Relaxed crystal structures

NiS (R3m), relaxed in r2SCAN:
{"group": "R3m", "cell": {"a": 9.707, "c": 3.313}, "sites": [["Ni", "9b", 0.8987, 0.1013, 0.475], ["S", "9b", 0.1405, 0.8595, 0.5753]]}

NiS2 (P-4m2), relaxed in r2SCAN:
{"group": "P-4m2", "cell": {"a": 3.503, "c": 4.622}, "sites": [["Ni", "1a", 0, 0, 0], ["S", "2g", 0, 0.5, 0.2489]]}

NiPS4 (P-1), relaxed in r2SCAN:
{"group": "P-1", "cell": {"a": 6.205, "b": 6.337, "c": 6.745, "alpha": 111.44, "beta": 91.19, "gamma": 90.35}, "sites": [["Ni", "2i", 0.0165, 0.2406, 0.229], ["P", "2i", 0.1545, 0.7835, 0.2029], ["S", "2i", 0.1458, 0.107, 0.8621], ["S", "2i", 0.187, 0.5902, 0.3858], ["S", "2i", 0.2655, 0.6211, 0.9045], ["S", "2i", 0.2896, 0.0944, 0.3604]]}

NiPS4 (P42/mcm), relaxed in r2SCAN:
{"group": "P4_2/mcm", "cell": {"a": 5.387, "c": 11.712}, "sites": [["Ni", "2a", 0, 0, 0], ["P", "2b", 0, 0, 0.25], ["S", "8o", 0.1996, 0.1996, 0.1345]]}

Ni3PS4 (C2), relaxed in r2SCAN:
{"group": "C2", "cell": {"a": 11.227, "b": 5.036, "c": 5.035, "beta": 115.82}, "sites": [["Ni", "2a", 0, 0, 0], ["Ni", "4c", 0.2485, 0.4766, 0.2288], ["P", "2b", 0, 0.4792, 0.5], ["S", "4c", 0.116, 0.7268, 0.8647], ["S", "4c", 0.1285, 0.2355, 0.3915]]}

Ni3PS4 (I-42m), no spin, relaxed in r2SCAN:
{"group": "I-42m", "cell": {"a": 5.014, "c": 10.03}, "sites": [["Ni", "2a", 0, 0, 0], ["Ni", "4d", 0, 0.5, 0.25], ["P", "2b", 0, 0, 0.5], ["S", "8i", 0.247, 0.247, 0.3753]]}

Ni4P5S3 (R3), relaxed in r2SCAN:
{"group": "R3", "cell": {"a": 7.774, "c": 9.602}, "sites": [["Ni", "3a", 0, 0, 0], ["Ni", "9b", 0.0006, 0.4954, 0.0052], ["P", "9b", 0.0157, 0.2583, 0.8737], ["P", "3a", 0, 0, 0.3938], ["P", "3a", 0, 0, 0.6207], ["S", "9b", 0.0897, 0.683, 0.8013]]}
